Relaxed structures from a DFT study of Mg on Hf's site in HfZrO4 (P-1)

They can include metastable forms and reference structures, such as a clean host or a free molecule. Learned potentials proposed many of the starting structures, and made any amorphous part.

A periodic cell (Hf23MgO96Zr24, charge +1, atomic moments summing to 0.9 μB), relaxed in r2SCAN:
144
Lattice="4.2063 -10.4216 -5.2528 -4.2767 -10.3946 5.2606 -6.9153 -0.0147 -10.4522" pbc="T T T"
Zr -3.588 -10.622 -14.179
O -2.463 -9.12 -12.936
O -4.309 -11.288 -12.228
O -4.358 -6.1 -12.242
Zr -0.981 -10.207 -11.92
Hf -3.135 -7.601 -11.573
Hf -3.182 -12.81 -11.537
O -4.891 -13.864 -11.266
O -4.856 -8.68 -11.266
O -6.803 -16.866 -10.562
O -1.593 -11.669 -10.567
O -6.669 -1.289 -10.56
O -6.711 -11.713 -10.547
O -6.702 -6.491 -10.546
O -2.048 -9.137 -10.321
O -3.892 -6.941 -9.656
O -3.878 -12.212 -9.597
Mg -6.013 -18.357 -9.387
Hf -5.633 -13.24 -9.362
Hf -5.594 -8.024 -9.389
Hf -0.479 -8.026 -9.368
Hf -5.587 -2.797 -9.359
Zr -7.888 -15.842 -8.912
Zr -7.862 -10.651 -8.933
Zr -2.704 -10.643 -8.916
Zr -7.823 -5.424 -8.897
Zr -2.71 -5.434 -8.931
Zr -2.63 -15.716 -8.831
O -4.494 -14.905 -8.759
O -4.436 -9.554 -8.662
O 0.693 -9.531 -8.659
O -4.426 -4.301 -8.618
O -1.142 -6.573 -7.955
O -6.37 -16.943 -7.901
O -6.255 -11.756 -7.946
O -1.127 -11.805 -7.949
O -6.234 -6.571 -7.931
O -6.188 -1.335 -7.945
O -6.74 -9.059 -7.75
O -1.643 -14.293 -7.719
O -6.737 -14.232 -7.716
O -1.621 -9.067 -7.716
O -6.737 -3.841 -7.689
O -3.472 -16.545 -7.068
O -8.569 -11.289 -7.019
O -3.411 -11.271 -6.988
O 1.689 -11.305 -7.049
O -3.46 -6.084 -7.007
O -8.529 -6.097 -6.896
Zr -5.232 -15.451 -6.759
Zr -5.139 -10.207 -6.754
Zr -0.03 -10.185 -6.742
Zr -5.171 -4.977 -6.728
Hf -7.385 -7.709 -6.384
Hf -2.272 -18.028 -6.296
Hf -7.398 -12.783 -6.305
Hf -2.259 -12.804 -6.281
Hf -2.26 -7.592 -6.307
O -3.976 -13.918 -6.064
O -3.996 -19.113 -6.014
O -9.094 -13.869 -5.969
O 1.133 -8.669 -6.036
O -9.09 -8.648 -5.971
O -4.005 -8.631 -6.035
O -3.944 -3.455 -6.032
O -5.84 -16.903 -5.316
O -0.708 -16.896 -5.326
O -5.788 -11.728 -5.333
O -0.689 -11.685 -5.324
O -0.704 -6.473 -5.332
O -6.087 -6.507 -5.216
O -6.318 -14.351 -5.098
O -1.16 -14.334 -5.109
O -6.278 -9.181 -5.131
O -1.186 -9.122 -5.104
O -6.229 -3.9 -5.079
O -1.158 -3.905 -5.113
O -2.998 -1.683 -4.471
O -3.042 -17.346 -4.434
O -3.016 -12.171 -4.417
O 2.13 -12.149 -4.416
O -8.17 -12.031 -4.421
O -3.047 -6.909 -4.414
O 2.102 -6.941 -4.424
Hf -4.716 -13.283 -4.151
Hf 0.419 -13.229 -4.123
Hf -4.725 -8.019 -4.118
Hf 0.402 -8.024 -4.134
Hf -4.656 -2.789 -4.134
Zr -1.828 -15.843 -3.692
Zr -6.799 -10.696 -3.709
Zr -1.815 -10.635 -3.702
O -8.197 -7.862 -3.746
Zr -1.799 -5.415 -3.699
O -3.565 -14.757 -3.417
O 1.572 -14.759 -3.416
O -3.56 -9.536 -3.435
O 1.575 -9.536 -3.427
O -8.407 -9.161 -3.425
O -3.533 -4.301 -3.394
O -0.25 -16.966 -2.719
O -5.337 -11.79 -2.716
O -0.231 -11.77 -2.715
O -5.324 -6.557 -2.677
O -0.232 -6.555 -2.72
O -0.758 -19.449 -2.504
O -5.874 -14.252 -2.476
O -0.742 -14.264 -2.487
O -5.833 -9.063 -2.477
O -0.732 -9.053 -2.492
O -0.723 -3.839 -2.486
O -7.709 -11.242 -1.863
O -2.582 -16.499 -1.793
O -2.537 -11.282 -1.791
O -2.514 -6.075 -1.767
Zr -4.293 -15.383 -1.488
Zr 0.831 -15.41 -1.485
Zr -4.237 -10.168 -1.481
Zr 0.863 -10.191 -1.516
Zr -4.209 -4.987 -1.459
Zr 0.875 -4.964 -1.504
Hf -1.4 -18.005 -1.065
Hf -6.514 -12.77 -1.076
Hf -1.37 -12.806 -1.076
Hf -1.335 -7.591 -1.068
Hf -1.331 -2.366 -1.071
O -3.097 -13.876 -0.782
O -3.063 -8.657 -0.779
O -3.04 -3.459 -0.764
O -4.945 -11.663 -0.1
O -0.398 -19.562 0.091
O -0.291 -14.312 0.132
O -5.389 -9.107 0.143
O -0.26 -9.13 0.111
O -0.233 -3.915 0.147
O -2.146 -12.123 0.803
O -2.091 -6.934 0.852
Hf -3.859 -13.202 1.117
Hf -3.819 -7.999 1.126
Zr -6.05 -10.597 1.56
O -2.686 -14.689 1.848
O -2.65 -9.502 1.834
O -4.484 -11.739 2.528
Zr -3.376 -10.128 3.769

A periodic cell (Hf11MgO48Zr12), relaxed in r2SCAN:
72
Lattice="-6.0065 5.1987 -5.2178 -6.0416 -5.2094 -5.2139 -3.3502 0.0228 10.493" pbc="T T T"
O -10.623 1.102 -8.412
O -8.529 -0.823 -7.129
Zr -10.225 0.126 -6.55
Hf -7.364 -2.43 -6.298
Hf -7.334 2.812 -6.308
O -9.04 1.704 -6.014
O -10.942 -1.322 -5.266
O -6.414 -3.928 -5.174
O -6.225 1.317 -5.092
O -11.35 1.27 -5.02
O -8.169 -1.691 -4.456
O -8.08 3.472 -4.43
Hf -9.821 -2.845 -4.109
Hf -9.797 2.395 -4.089
Zr -6.899 -0.238 -3.699
Zr -12.051 -0.239 -3.63
O -8.623 0.894 -3.396
O -10.455 -1.372 -2.684
O -5.392 -1.375 -2.69
O -5.29 3.801 -2.676
O -5.822 1.332 -2.488
O -5.873 -4.016 -2.351
O -10.929 1.357 -2.439
O -12.774 -0.905 -1.754
O -7.678 -0.908 -1.791
O -2.491 -0.87 -1.786
O -7.617 4.281 -1.823
Zr -9.361 0.233 -1.502
Zr -4.233 0.2 -1.531
Zr -14.492 0.28 -1.414
Hf -6.456 2.794 -1.079
Hf -6.446 -2.31 -1.045
O -8.094 -3.518 -0.774
O -8.165 1.722 -0.767
O -3.088 1.78 -0.831
O -9.978 -1.31 -0.087
O -4.872 -1.277 -0.081
O -5.363 1.262 0.138
O -10.484 1.245 0.177
O -7.215 -1.7 0.806
O -12.346 -1.633 0.839
O -7.209 3.481 0.816
Hf -8.89 -2.866 1.102
Hf -8.915 2.414 1.123
Zr -10.964 -0.301 1.535
Zr -0.84 -0.233 1.464
Zr -6.011 -0.208 1.564
O -7.743 0.907 1.848
O -2.583 0.888 1.798
O -7.732 -4.308 1.868
O -9.517 -1.367 2.499
O -4.435 -1.345 2.521
O -9.544 3.839 2.55
O -10.046 -3.817 2.745
O -10.086 1.339 2.768
O -4.911 1.353 2.754
O -6.762 -0.89 3.466
Zr -3.303 0.206 3.708
Zr -8.452 0.273 3.766
Hf -5.586 -2.384 4.205
Hf -5.541 2.825 4.162
O -7.24 -3.518 4.511
O -7.235 1.745 4.489
O -3.941 -1.286 5.122
O -9.217 -1.182 5.093
O -9.086 3.94 5.165
O -4.424 1.281 5.349
Mg -8.05 -2.468 6.115
O -6.232 -1.716 6.067
Hf -8.011 2.413 6.382
Zr -5.11 -0.228 6.772
O -6.839 0.908 7.061

A periodic cell (Hf11MgO48Zr12), relaxed in r2SCAN:
72
Lattice="-6.0065 5.1987 -5.2178 -6.0416 -5.2094 -5.2139 -3.3502 0.0228 10.493" pbc="T T T"
O -8.586 -0.793 -7.102
Zr -10.317 0.232 -6.649
Hf -7.399 -2.374 -6.308
Hf -7.342 2.803 -6.292
O -9.068 1.737 -5.997
O -10.954 -1.253 -5.306
O -6.399 -3.934 -5.162
O -6.25 1.306 -5.09
O -11.389 1.288 -5.048
O -8.166 -1.707 -4.448
O -8.084 3.473 -4.401
Mg -4.911 -2.738 -4.222
Hf -9.847 -2.827 -4.124
Hf -9.796 2.402 -4.101
Zr -6.902 -0.234 -3.697
Zr -12.079 -0.223 -3.65
O -8.636 0.889 -3.395
O -10.477 -1.371 -2.701
O -5.381 -1.333 -2.689
O -5.287 3.885 -2.718
O -5.796 -3.905 -2.452
O -10.962 1.344 -2.463
O -5.808 1.388 -2.493
O -7.661 -0.907 -1.779
O -2.49 -0.843 -1.764
O -7.644 4.324 -1.769
O -12.764 -0.849 -1.73
Zr -9.342 0.21 -1.506
Zr -4.271 0.185 -1.525
Zr -14.518 0.254 -1.436
Hf -6.447 -2.397 -1.089
Hf -6.466 2.825 -1.077
O -3.109 1.792 -0.863
O -8.188 -3.47 -0.789
O -8.166 1.752 -0.777
O -10.012 -1.293 -0.079
O -4.892 -1.28 -0.088
O -10.425 1.232 0.109
O -5.381 1.269 0.141
O -7.202 -1.748 0.846
O -7.213 3.453 0.843
O -12.362 -1.665 0.864
Hf -8.922 -2.815 1.1
Hf -8.924 2.387 1.136
Zr -11.069 -0.206 1.54
Zr -0.88 -0.176 1.513
Zr -6.02 -0.224 1.571
O -12.552 1.448 1.671
O -7.817 -4.362 1.804
O -7.753 0.858 1.836
O -2.642 0.892 1.81
O -9.576 -1.359 2.534
O -4.437 -1.363 2.536
O -9.54 3.847 2.57
O -10.127 -3.847 2.73
O -10.024 1.362 2.782
O -4.943 1.359 2.76
O -6.709 -0.853 3.582
Zr -3.373 0.218 3.737
Zr -8.46 0.24 3.786
Hf -5.618 -2.496 4.17
Hf -5.561 2.837 4.168
O -7.364 -3.417 4.358
O -7.288 1.795 4.462
O -9.211 -1.21 5.133
O -4.147 -1.267 5.204
O -9.107 3.946 5.183
O -4.474 1.297 5.368
O -6.159 -2.382 6.359
Hf -8.03 2.427 6.365
Zr -5.081 -0.166 6.86
O -6.897 0.778 6.969

A periodic cell (Hf11MgO48Zr12, charge +1, net moment 1 μB), relaxed in HSE06:
72
Lattice="-6.0065 5.1987 -5.2178 -6.0416 -5.2094 -5.2139 -3.3502 0.0228 10.493" pbc="T T T"
O -8.577 -0.853 -7.126
Zr -10.311 0.212 -6.675
Hf -7.409 -2.357 -6.297
Hf -7.317 2.825 -6.31
O -9.046 1.708 -6.032
O -10.964 -1.26 -5.325
O -6.401 -3.939 -5.158
O -11.368 1.278 -5.078
O -6.229 1.326 -5.1
O -8.166 -1.686 -4.453
O -8.086 3.52 -4.463
Mg -5.119 -2.706 -4.187
Hf -9.785 2.41 -4.155
Hf -9.845 -2.82 -4.136
Zr -12.066 -0.222 -3.672
Zr -6.918 -0.193 -3.707
O -8.616 0.927 -3.383
O -10.491 -1.345 -2.722
O -5.424 -1.291 -2.71
O -5.304 3.903 -2.73
O -5.774 -3.89 -2.48
O -10.942 1.346 -2.501
O -5.79 1.391 -2.5
O -2.531 -0.895 -1.883
O -7.689 -0.895 -1.806
O -7.683 4.301 -1.815
O -12.751 -0.823 -1.742
Zr -4.271 0.19 -1.555
Zr -9.34 0.221 -1.52
Zr -14.454 0.294 -1.397
Hf -6.435 -2.377 -1.117
Hf -6.48 2.827 -1.081
O -3.092 1.745 -0.851
O -8.142 -3.513 -0.778
O -8.205 1.756 -0.764
O -9.973 -1.287 -0.099
O -4.879 -1.258 -0.118
O -10.492 1.238 0.125
O -5.388 1.274 0.13
O -12.323 -1.659 0.844
O -7.172 -1.711 0.812
O -7.254 3.518 0.816
Hf -8.855 -2.808 1.08
Hf -8.939 2.392 1.142
Zr -10.974 -0.293 1.539
Zr -0.882 -0.175 1.509
Zr -6.02 -0.195 1.551
O -7.74 0.882 1.844
O -2.621 0.914 1.842
O -12.621 1.12 1.849
O -7.737 -4.285 1.894
O -9.521 -1.356 2.531
O -4.443 -1.345 2.512
O -9.528 3.892 2.568
O -10.066 -3.827 2.748
O -10.023 1.35 2.769
O -4.926 1.354 2.753
O -6.731 -0.865 3.531
Zr -3.36 0.234 3.707
Zr -8.442 0.253 3.782
Hf -5.59 -2.485 4.07
Hf -5.55 2.847 4.15
O -7.272 1.795 4.449
O -7.31 -3.386 4.539
O -9.221 -1.179 5.134
O -9.086 3.981 5.173
O -4.318 -1.296 5.257
O -4.416 1.307 5.355
Hf -8.016 2.443 6.35
O -6.496 -2.804 6.849
Zr -5.02 -0.043 6.884
O -6.866 0.798 6.962

A periodic cell (Hf11MgO48Zr12), relaxed in HSE06:
72
Lattice="-6.0065 5.1987 -5.2178 -6.0416 -5.2094 -5.2139 -3.3502 0.0228 10.493" pbc="T T T"
O -8.624 -0.763 -7.167
Zr -10.354 0.169 -6.596
Hf -7.392 -2.373 -6.32
Hf -7.381 2.801 -6.289
O -9.108 1.72 -6.044
O -10.962 -1.268 -5.277
O -6.309 -3.92 -5.179
O -6.264 1.282 -5.094
O -11.385 1.273 -4.995
O -8.188 -1.648 -4.489
O -8.098 3.516 -4.42
Hf -9.833 -2.825 -4.105
Hf -9.796 2.406 -4.086
Zr -6.915 -0.243 -3.697
Zr -12.075 -0.207 -3.58
O -8.612 0.913 -3.37
O -10.509 -1.345 -2.69
O -5.393 -1.294 -2.672
O -5.288 3.877 -2.707
O -5.825 1.369 -2.476
O -5.737 -3.912 -2.417
O -10.918 1.353 -2.405
O -12.859 -0.965 -1.773
O -7.724 -0.972 -1.844
O -2.532 -0.874 -1.8
O -7.63 4.301 -1.834
Zr -9.34 0.227 -1.492
Zr -4.259 0.211 -1.51
Zr -14.59 0.195 -1.42
Hf -6.441 -2.382 -1.08
Hf -6.47 2.821 -1.068
O -3.083 1.766 -0.802
O -8.117 -3.561 -0.68
O -8.125 1.695 -0.728
O -13.037 1.368 -0.381
O -10.04 -1.274 -0.09
O -4.903 -1.276 -0.075
O -10.406 1.277 0.173
O -5.365 1.27 0.159
O -12.326 -1.765 0.841
O -7.257 -1.658 0.769
O -7.24 3.566 0.811
O -12.967 0.936 1.026
Hf -8.925 -2.822 1.144
Hf -8.893 2.396 1.161
Zr -11.124 -0.235 1.47
Zr -0.825 -0.155 1.513
Zr -6.037 -0.24 1.562
O -7.704 0.921 1.901
O -2.543 0.96 1.858
O -7.667 -4.145 2.091
O -9.615 -1.332 2.514
O -4.447 -1.328 2.538
O -9.568 3.887 2.566
O -10.074 -3.838 2.767
O -4.897 1.331 2.769
O -10.071 1.356 2.772
O -6.837 -1.012 3.412
Zr -3.303 0.235 3.728
Zr -8.5 0.221 3.765
Hf -5.523 -2.339 4.241
Hf -5.58 2.793 4.166
O -7.265 1.663 4.506
O -3.966 -1.273 5.13
O -9.205 -1.222 5.127
O -9.127 3.931 5.183
O -4.436 1.269 5.373
O -6.319 -1.642 6.016
Mg -8.122 -2.565 6.366
Hf -8.037 2.396 6.378
Zr -5.176 -0.214 6.781
O -6.861 0.907 7.11

A periodic cell (Hf11MgO48Zr12, charge -2), relaxed in HSE06:
72
Lattice="-6.0065 5.1987 -5.2178 -6.0416 -5.2094 -5.2139 -3.3502 0.0228 10.493" pbc="T T T"
O -8.541 -0.893 -7.007
Zr -10.251 0.252 -6.758
Hf -7.329 -2.408 -6.275
Hf -7.332 2.829 -6.287
O -9.051 1.738 -5.99
O -10.935 -1.266 -5.32
O -6.316 -3.951 -5.129
O -6.252 1.283 -5.083
O -11.362 1.284 -5.049
O -8.124 -1.739 -4.392
O -8.069 3.492 -4.396
Hf -9.836 -2.824 -4.127
Hf -9.785 2.387 -4.094
Zr -6.881 -0.272 -3.685
Zr -12.048 -0.213 -3.669
O -8.607 0.876 -3.38
O -10.477 -1.35 -2.707
O -5.363 -1.344 -2.676
O -5.322 3.843 -2.722
O -10.922 1.339 -2.45
O -5.814 1.345 -2.477
O -5.906 -3.932 -2.392
O -12.783 -0.881 -1.773
O -7.676 -0.902 -1.784
O -2.509 -0.869 -1.793
O -7.646 4.313 -1.789
Zr -9.361 0.221 -1.485
Zr -4.248 0.194 -1.52
Zr -14.489 0.28 -1.438
Hf -6.448 -2.402 -1.087
Hf -6.451 2.83 -1.075
O -8.211 -3.465 -0.775
O -8.166 1.723 -0.769
O -3.064 1.736 -0.803
O -10.045 -1.27 -0.092
O -4.89 -1.272 -0.08
O -5.372 1.261 0.133
O -10.478 1.276 0.17
O -12.347 -1.738 0.849
O -7.22 -1.726 0.828
O -7.189 3.472 0.833
Hf -8.954 -2.805 1.122
Hf -8.925 2.397 1.128
Zr -6.033 -0.227 1.547
Zr -0.842 -0.152 1.519
Zr -11.221 -0.184 1.588
O -7.766 -4.33 1.818
O -7.743 0.885 1.839
O -2.622 0.876 1.817
O -12.888 0.866 1.885
O -9.583 -1.326 2.529
O -4.458 -1.341 2.525
O -9.567 3.864 2.542
O -10.054 -3.827 2.766
O -10.048 1.363 2.793
O -4.926 1.352 2.751
O -6.766 -0.86 3.442
Zr -3.336 0.224 3.725
Zr -8.496 0.22 3.76
Hf -5.615 -2.38 4.209
Hf -5.568 2.827 4.164
O -7.277 -3.482 4.404
O -7.291 1.736 4.461
O -3.953 -1.257 5.131
O -9.182 -1.206 5.139
O -9.095 3.955 5.16
O -4.481 1.274 5.367
O -6.268 -1.689 6.05
Mg -7.987 -2.747 6.325
Hf -8.036 2.399 6.365
Zr -5.145 -0.236 6.769
O -6.859 0.89 7.081

A periodic cell (Hf11MgO48Zr12, charge +2), relaxed in HSE06:
72
Lattice="-6.0065 5.1987 -5.2178 -6.0416 -5.2094 -5.2139 -3.3502 0.0228 10.493" pbc="T T T"
O -8.593 -0.757 -7.167
Zr -10.333 0.163 -6.591
Hf -7.402 -2.355 -6.297
Hf -7.402 2.785 -6.276
O -9.103 1.714 -6.027
O -10.969 -1.254 -5.263
O -6.221 -3.866 -5.229
O -6.253 1.32 -5.084
O -11.389 1.283 -5.01
O -8.196 -1.625 -4.485
O -8.109 3.542 -4.425
Hf -9.841 -2.804 -4.101
Mg -4.903 -2.524 -4.055
Hf -9.795 2.434 -4.093
Zr -6.936 -0.195 -3.688
Zr -12.062 -0.141 -3.603
O -8.628 0.938 -3.351
O -10.56 -1.315 -2.661
O -5.275 3.913 -2.709
O -5.428 -1.236 -2.643
O -5.623 -3.86 -2.489
O -5.822 1.416 -2.466
O -10.937 1.379 -2.41
O -7.744 -0.96 -1.83
O -2.555 -0.882 -1.841
O -7.603 4.33 -1.824
O -12.844 -0.791 -1.623
Zr -9.332 0.232 -1.486
Zr -4.273 0.228 -1.503
Hf -6.44 -2.359 -1.072
Hf -6.467 2.831 -1.05
O -3.078 1.769 -0.801
O -8.095 -3.568 -0.673
O -8.141 1.736 -0.719
O -12.93 0.857 -0.439
O -9.985 -1.292 -0.059
O -4.898 -1.26 -0.075
O -10.414 1.261 0.186
O -5.371 1.285 0.162
O -7.232 -1.675 0.792
O -12.976 0.554 0.786
O -12.308 -1.703 0.862
O -7.232 3.578 0.91
Hf -8.914 -2.844 1.121
Hf -8.878 2.383 1.165
Zr -0.831 -0.147 1.521
Zr -10.945 -0.264 1.557
Zr -6.033 -0.224 1.558
O -7.723 0.891 1.899
O -2.511 0.997 1.862
O -7.699 -4.144 2.122
O -4.423 -1.308 2.541
O -9.621 3.858 2.544
O -9.54 -1.374 2.564
O -10.187 -3.85 2.697
O -10.057 1.329 2.789
O -4.88 1.356 2.756
O -6.781 -0.975 3.468
Zr -8.788 -5.027 3.687
Zr -3.293 0.257 3.712
Zr -8.456 0.236 3.808
Hf -5.442 -2.325 4.196
Hf -5.53 2.791 4.198
O -7.273 1.773 4.468
O -3.994 -1.256 5.135
O -9.219 -1.177 5.157
O -9.163 3.96 5.176
O -4.463 1.27 5.338
O -6.37 -1.882 5.995
Hf -8.058 2.442 6.38
Zr -5.281 -0.273 6.734
O -6.919 0.87 7.028

A periodic cell (Hf11MgO48Zr12, charge -1, net moment 1 μB), relaxed in HSE06:
72
Lattice="-6.0065 5.1987 -5.2178 -6.0416 -5.2094 -5.2139 -3.3502 0.0228 10.493" pbc="T T T"
O -8.555 -0.885 -7.058
Zr -10.299 0.203 -6.669
Hf -7.364 -2.41 -6.279
Hf -7.343 2.833 -6.296
O -9.073 1.723 -6.05
O -10.945 -1.275 -5.306
O -6.326 -3.93 -5.113
O -6.248 1.297 -5.089
O -11.36 1.268 -5.036
O -8.149 -1.719 -4.416
O -8.087 3.489 -4.419
Hf -9.842 -2.838 -4.118
Hf -9.799 2.4 -4.097
Zr -6.903 -0.257 -3.694
Zr -12.059 -0.223 -3.642
O -8.622 0.889 -3.391
O -10.483 -1.358 -2.696
O -5.383 -1.336 -2.696
O -5.297 3.874 -2.72
O -5.819 1.363 -2.484
O -5.871 -3.961 -2.375
O -10.929 1.34 -2.441
O -12.798 -0.896 -1.776
O -7.69 -0.917 -1.803
O -2.52 -0.863 -1.799
O -7.656 4.29 -1.806
Zr -9.36 0.224 -1.499
Zr -4.256 0.197 -1.528
Zr -14.503 0.275 -1.43
Hf -6.452 -2.402 -1.099
Hf -6.47 2.819 -1.073
O -8.193 -3.499 -0.766
O -8.168 1.712 -0.763
O -3.077 1.734 -0.796
O -10.03 -1.282 -0.078
O -4.899 -1.28 -0.099
O -5.379 1.256 0.137
O -10.474 1.255 0.174
O -7.221 -1.725 0.812
O -12.38 -1.633 0.838
O -7.202 3.479 0.826
Hf -8.927 -2.84 1.115
Hf -8.925 2.401 1.131
Zr -6.044 -0.231 1.545
Zr -0.858 -0.155 1.52
Zr -11.074 -0.257 1.57
O -7.756 -4.324 1.847
O -2.616 0.888 1.828
O -7.75 0.891 1.854
O -12.854 0.998 1.859
O -9.566 -1.34 2.522
O -4.467 -1.342 2.513
O -9.577 3.853 2.545
O -10.056 -3.829 2.773
O -10.072 1.346 2.785
O -4.93 1.348 2.757
O -6.777 -0.875 3.448
Zr -3.343 0.214 3.722
Zr -8.478 0.242 3.769
Hf -5.621 -2.387 4.212
Hf -5.567 2.831 4.161
O -7.282 -3.503 4.454
O -7.277 1.742 4.484
O -3.972 -1.267 5.13
O -9.201 -1.195 5.126
O -9.113 3.967 5.167
O -4.479 1.281 5.369
O -6.281 -1.69 6.059
Mg -8.053 -2.634 6.24
Hf -8.041 2.415 6.37
Zr -5.152 -0.229 6.775
O -6.853 0.921 7.081

A periodic cell (Hf11MgO48Zr12, charge +1, net moment 1 μB), relaxed in DD-RSH-CAM:
72
Lattice="-6.0065 5.1987 -5.2178 -6.0416 -5.2094 -5.2139 -3.3502 0.0228 10.493" pbc="T T T"
O -8.584 -0.866 -7.136
Zr -10.309 0.207 -6.669
Hf -7.41 -2.36 -6.297
Hf -7.321 2.829 -6.311
O -9.039 1.695 -6.016
O -10.975 -1.262 -5.327
O -6.39 -3.938 -5.152
O -11.357 1.276 -5.073
O -6.221 1.33 -5.096
O -8.17 -1.675 -4.464
O -8.094 3.539 -4.481
Mg -5.14 -2.699 -4.184
Hf -9.781 2.414 -4.156
Hf -9.84 -2.82 -4.134
Zr -12.073 -0.221 -3.671
Zr -6.924 -0.186 -3.708
O -8.605 0.943 -3.368
O -10.503 -1.344 -2.726
O -5.434 -1.283 -2.718
O -5.321 3.904 -2.731
O -5.768 -3.892 -2.47
O -10.926 1.343 -2.499
O -5.775 1.388 -2.495
O -2.541 -0.91 -1.91
O -7.699 -0.903 -1.824
O -12.763 -0.837 -1.758
O -7.692 4.291 -1.829
Zr -4.262 0.192 -1.557
Zr -9.335 0.224 -1.518
Zr -14.445 0.296 -1.395
Hf -6.437 -2.373 -1.118
Hf -6.485 2.824 -1.081
O -8.134 -3.517 -0.766
O -3.08 1.729 -0.83
O -8.198 1.744 -0.748
O -9.983 -1.285 -0.104
O -4.885 -1.259 -0.13
O -10.483 1.239 0.133
O -5.377 1.277 0.139
O -12.324 -1.657 0.829
O -7.176 -1.694 0.794
O -7.261 3.531 0.8
Hf -8.847 -2.802 1.08
Hf -8.938 2.395 1.141
Zr -10.981 -0.295 1.535
Zr -6.023 -0.191 1.548
Zr -0.882 -0.174 1.509
O -7.726 -4.272 1.905
O -7.73 0.897 1.858
O -2.607 0.929 1.86
O -12.637 1.082 1.861
O -9.537 -1.352 2.524
O -4.455 -1.339 2.505
O -9.537 3.895 2.566
O -10.048 -3.829 2.753
O -10.014 1.351 2.77
O -4.912 1.351 2.76
O -6.746 -0.878 3.507
Zr -3.349 0.24 3.701
Zr -8.441 0.254 3.777
Hf -5.59 -2.484 4.058
Hf -5.556 2.848 4.152
O -7.298 -3.395 4.54
O -7.264 1.775 4.466
O -9.234 -1.173 5.127
O -9.092 3.98 5.17
O -4.343 -1.295 5.262
O -4.397 1.31 5.358
Hf -8.012 2.445 6.352
O -6.53 -2.855 6.848
Zr -5.008 -0.031 6.891
O -6.843 0.827 6.99

A periodic cell (Hf11MgO48Zr12), relaxed in DD-RSH-CAM:
72
Lattice="-6.0065 5.1987 -5.2178 -6.0416 -5.2094 -5.2139 -3.3502 0.0228 10.493" pbc="T T T"
O -8.634 -0.774 -7.182
Zr -10.346 0.163 -6.592
Hf -7.392 -2.38 -6.321
Hf -7.385 2.801 -6.287
O -9.097 1.705 -6.022
O -10.968 -1.274 -5.287
O -6.293 -3.918 -5.174
O -6.251 1.283 -5.085
O -11.367 1.267 -4.988
O -8.193 -1.638 -4.504
O -8.108 3.53 -4.435
Hf -9.828 -2.828 -4.104
Hf -9.795 2.407 -4.084
Zr -6.923 -0.242 -3.697
Zr -12.079 -0.207 -3.582
O -8.599 0.929 -3.347
O -10.523 -1.345 -2.698
O -5.409 -1.295 -2.681
O -5.306 3.878 -2.713
O -5.808 1.365 -2.467
O -5.733 -3.923 -2.401
O -10.905 1.349 -2.394
O -7.736 -0.985 -1.859
O -12.867 -0.974 -1.791
O -2.549 -0.898 -1.826
O -7.645 4.284 -1.848
Zr -9.338 0.226 -1.487
Zr -4.256 0.207 -1.511
Zr -14.584 0.194 -1.419
Hf -6.452 -2.387 -1.08
Hf -6.474 2.819 -1.068
O -3.065 1.741 -0.782
O -8.113 -3.576 -0.663
O -8.115 1.677 -0.712
O -13.022 1.358 -0.371
O -10.056 -1.269 -0.093
O -4.919 -1.282 -0.085
O -10.394 1.279 0.183
O -5.35 1.266 0.166
O -12.345 -1.741 0.82
O -7.265 -1.65 0.759
O -7.245 3.575 0.798
O -12.947 0.978 1.023
Hf -8.922 -2.823 1.145
Hf -8.886 2.397 1.161
Zr -11.134 -0.235 1.468
Zr -0.832 -0.156 1.517
Zr -6.043 -0.24 1.559
O -7.695 0.932 1.915
O -2.53 0.973 1.879
O -7.66 -4.141 2.098
O -9.633 -1.333 2.506
O -4.464 -1.327 2.529
O -9.581 3.893 2.562
O -10.059 -3.842 2.773
O -4.881 1.329 2.777
O -10.052 1.359 2.779
O -6.841 -1.016 3.396
Zr -3.298 0.232 3.731
Zr -8.493 0.222 3.763
Hf -5.525 -2.336 4.241
Hf -5.584 2.794 4.168
O -7.259 1.651 4.52
O -3.975 -1.274 5.127
O -9.221 -1.219 5.118
O -9.139 3.935 5.179
O -4.428 1.271 5.38
O -6.332 -1.612 5.987
Mg -8.114 -2.551 6.36
Hf -8.035 2.397 6.377
Zr -5.183 -0.211 6.78
O -6.846 0.931 7.132
